Relaxed crystal structures

NbCu4In5 (P4/mmm), relaxed in r2SCAN:
{"group": "P4/mmm", "cell": {"a": 4.352, "c": 9.631}, "sites": [["Nb", "1a", 0, 0, 0], ["In", "1c", 0.5, 0.5, 0], ["Cu", "4i", 0, 0.5, 0.1761], ["In", "2g", 0, 0, 0.3477], ["In", "2h", 0.5, 0.5, 0.3532]]}

NbCu3Pb10 (I4/m), relaxed in r2SCAN:
{"group": "I4/m", "cell": {"a": 6.97, "c": 29.018}, "sites": [["Nb", "4e", 0, 0, 0.0461], ["Cu", "4e", 0, 0, 0.1487], ["Cu", "4e", 0, 0, 0.4548], ["Cu", "4e", 0, 0, 0.3647], ["Pb", "8h", 0.1655, 0.6539, 0], ["Pb", "16i", 0.1609, 0.3362, 0.0997], ["Pb", "16i", 0.176, 0.6735, 0.1994]]}

NbCu2Hg2 (I4/mmm), relaxed in r2SCAN:
{"group": "I4/mmm", "cell": {"a": 2.916, "c": 20.011}, "sites": [["Nb", "2a", 0, 0, 0], ["Cu", "4e", 0, 0, 0.4092], ["Hg", "4e", 0, 0, 0.1843]]}

NbCu2Hg6 (Immm), relaxed in r2SCAN:
{"group": "Immm", "cell": {"a": 2.933, "b": 9.31, "c": 12.787}, "sites": [["Nb", "2a", 0, 0, 0], ["Cu", "4g", 0, 0.2958, 0], ["Hg", "8l", 0, 0.3319, 0.3359], ["Hg", "4i", 0, 0, 0.376]]}

CuHg2 (Immm), relaxed in r2SCAN:
{"group": "Immm", "cell": {"a": 2.992, "b": 9.574, "c": 11.838}, "sites": [["Cu", "2a", 0, 0, 0], ["Cu", "4g", 0, 0.317, 0], ["Hg", "8l", 0, 0.3369, 0.3497], ["Hg", "4i", 0, 0, 0.3637]]}

Nb3Cu2Bi2 (I4/mmm), relaxed in r2SCAN:
{"group": "I4/mmm", "cell": {"a": 3.352, "c": 26.052}, "sites": [["Nb", "2a", 0, 0, 0], ["Nb", "4e", 0, 0, 0.4417], ["Cu", "4e", 0, 0, 0.113], ["Bi", "4e", 0, 0, 0.3216]]}

Nb3Cu2Bi2 (P4/mmm), relaxed in r2SCAN:
{"group": "P4/mmm", "cell": {"a": 3.358, "c": 13.136}, "sites": [["Nb", "1a", 0, 0, 0], ["Nb", "2h", 0.5, 0.5, 0.1154], ["Cu", "2g", 0, 0, 0.2231], ["Bi", "2h", 0.5, 0.5, 0.3526]]}

Nb3Cu2Pb2 (P4/mmm), relaxed in r2SCAN:
{"group": "P4/mmm", "cell": {"a": 3.319, "c": 13.075}, "sites": [["Nb", "1a", 0, 0, 0], ["Nb", "2h", 0.5, 0.5, 0.1167], ["Cu", "2g", 0, 0, 0.2266], ["Pb", "2h", 0.5, 0.5, 0.3639]]}

Nb3Cu2Pb2 (I4/mmm), relaxed in r2SCAN:
{"group": "I4/mmm", "cell": {"a": 3.323, "c": 25.39}, "sites": [["Nb", "2a", 0, 0, 0], ["Nb", "4e", 0, 0, 0.4397], ["Cu", "4e", 0, 0, 0.1162], ["Pb", "4e", 0, 0, 0.3122]]}

Nb3Cu2Sn2 (P4/mmm), relaxed in r2SCAN:
{"group": "P4/mmm", "cell": {"a": 3.346, "c": 11.839}, "sites": [["Nb", "1a", 0, 0, 0], ["Nb", "2h", 0.5, 0.5, 0.126], ["Cu", "2g", 0, 0, 0.2526], ["Sn", "2h", 0.5, 0.5, 0.3777]]}

Nb3Cu2Pb2 (Cmmm), relaxed in r2SCAN:
{"group": "Cmmm", "cell": {"a": 3.331, "b": 25.703, "c": 3.312}, "sites": [["Nb", "2a", 0, 0, 0], ["Nb", "4j", 0, 0.4405, 0.5], ["Cu", "4i", 0, 0.115, 0], ["Pb", "4j", 0, 0.3148, 0.5]]}

Nb3Cu2Tl2 (I4/mmm), relaxed in r2SCAN:
{"group": "I4/mmm", "cell": {"a": 3.365, "c": 23.248}, "sites": [["Nb", "2a", 0, 0, 0], ["Nb", "4e", 0, 0, 0.4354], ["Cu", "4e", 0, 0, 0.1237], ["Tl", "4e", 0, 0, 0.3024]]}

Nb3Cu2Tl2 (P4/mmm), relaxed in r2SCAN+U:
{"group": "P4/mmm", "cell": {"a": 3.353, "c": 12.035}, "sites": [["Nb", "1a", 0, 0, 0], ["Nb", "2h", 0.5, 0.5, 0.1247], ["Cu", "2g", 0, 0, 0.2434], ["Tl", "2h", 0.5, 0.5, 0.3789]]}

Nb5Cu4Pb5 (Cmmm), relaxed in r2SCAN+U:
{"group": "Cmmm", "cell": {"a": 4.473, "b": 28.483, "c": 4.484}, "sites": [["Nb", "2a", 0, 0, 0], ["Pb", "2c", 0.5, 0, 0.5], ["Nb", "4i", 0, 0.4331, 0], ["Nb", "4j", 0, 0.0671, 0.5], ["Cu", "4i", 0, 0.1209, 0], ["Cu", "4j", 0, 0.3769, 0.5], ["Pb", "4i", 0, 0.3132, 0], ["Pb", "4j", 0, 0.1864, 0.5]]}

Nb9Cu6Pb6O (Immm), relaxed in r2SCAN+U:
{"group": "Immm", "cell": {"a": 10.577, "b": 3.34, "c": 24.163}, "sites": [["O", "2a", 0, 0, 0], ["Nb", "4e", 0.2006, 0, 0], ["Nb", "2b", 0, 0.5, 0.5], ["Nb", "4j", 0.5, 0, 0.4436], ["Nb", "8m", 0.1609, 0, 0.4352], ["Cu", "8m", 0.1639, 0, 0.1173], ["Cu", "4j", 0.5, 0, 0.1221], ["Pb", "4j", 0.5, 0, 0.3145], ["Pb", "8m", 0.1682, 0, 0.3063]]}

Nb7Cu3Pb4 (Immm), relaxed in r2SCAN+U:
{"group": "Immm", "cell": {"a": 3.36, "b": 13.236, "c": 25.87}, "sites": [["Nb", "2a", 0, 0, 0], ["Nb", "2d", 0.5, 0, 0.5], ["Nb", "4g", 0, 0.2496, 0], ["Nb", "4i", 0, 0, 0.1239], ["Nb", "8l", 0, 0.1277, 0.4414], ["Nb", "8l", 0, 0.3806, 0.4371], ["Cu", "4j", 0.5, 0, 0.3867], ["Cu", "8l", 0, 0.2443, 0.1155], ["Pb", "8l", 0, 0.1238, 0.3168], ["Pb", "8l", 0, 0.3609, 0.309]]}

Nb4Cu3Hg2 (I4/mmm), relaxed in r2SCAN:
{"group": "I4/mmm", "cell": {"a": 3.316, "c": 27.961}, "sites": [["Cu", "2a", 0, 0, 0], ["Nb", "4e", 0, 0, 0.4502], ["Nb", "4e", 0, 0, 0.105], ["Cu", "4e", 0, 0, 0.3434], ["Hg", "4e", 0, 0, 0.2112]]}

NbCu3Bi10 (I4/m), relaxed in r2SCAN+U:
{"group": "I4/m", "cell": {"a": 6.9, "c": 32.661}, "sites": [["Nb", "4e", 0, 0, 0.0532], ["Cu", "4e", 0, 0, 0.1457], ["Cu", "4e", 0, 0, 0.3967], ["Cu", "4e", 0, 0, 0.3164], ["Bi", "8h", 0.1578, 0.6909, 0], ["Bi", "16i", 0.1521, 0.3356, 0.1007], ["Bi", "16i", 0.3135, 0.8471, 0.1977]]}

Nb3Cu2Tl2 (P4/mmm), relaxed in r2SCAN:
{"group": "P4/mmm", "cell": {"a": 3.34, "c": 12.07}, "sites": [["Nb", "1a", 0, 0, 0], ["Nb", "2h", 0.5, 0.5, 0.126], ["Cu", "2g", 0, 0, 0.242], ["Tl", "2h", 0.5, 0.5, 0.3793]]}

Nb3Cu2Tl2 (P2/m), relaxed in r2SCAN:
{"group": "P2/m", "cell": {"a": 4.512, "b": 9.854, "c": 24.777, "beta": 91.26}, "sites": [["Nb", "2m", 0.2506, 0, 0.0473], ["Nb", "4o", 0.2579, 0.3334, 0.0476], ["Nb", "2n", 0.7607, 0.5, 0.0476], ["Nb", "4o", 0.7535, 0.1673, 0.0474], ["Nb", "2m", 0.7492, 0, 0.1433], ["Nb", "4o", 0.7762, 0.3324, 0.1457], ["Nb", "2n", 0.2858, 0.5, 0.1444], ["Nb", "4o", 0.2587, 0.1672, 0.1451], ["Cu", "2m", 0.0944, 0, 0.2316], ["Cu", "4o", 0.0363, 0.2491, 0.242], ["Cu", "2n", 0.9636, 0.5, 0.2338], ["Cu", "4o", 0.5772, 0.1252, 0.2373], ["Cu", "4o", 0.4873, 0.3749, 0.2385], ["Tl", "2m", 0.225, 0, 0.3369], ["Tl", "2n", 0.2187, 0.5, 0.3354], ["Tl", "4o", 0.713, 0.2533, 0.3379], ["Tl", "2m", 0.7473, 0, 0.4444], ["Tl", "2n", 0.7506, 0.5, 0.4436], ["Tl", "4o", 0.2478, 0.251, 0.4444]]}

Nb3Cu2Tl2 (P4/nmm), relaxed in r2SCAN:
{"group": "P4/nmm", "origin": 2, "cell": {"a": 3.298, "c": 24.853}, "sites": [["Cu", "2c", 0.25, 0.25, 0.0241], ["Cu", "2c", 0.25, 0.25, 0.9264], ["Nb", "2c", 0.25, 0.25, 0.1327], ["Nb", "2c", 0.25, 0.25, 0.806], ["Nb", "2c", 0.25, 0.25, 0.2543], ["Tl", "2c", 0.25, 0.25, 0.6644], ["Tl", "2c", 0.25, 0.25, 0.4389]]}
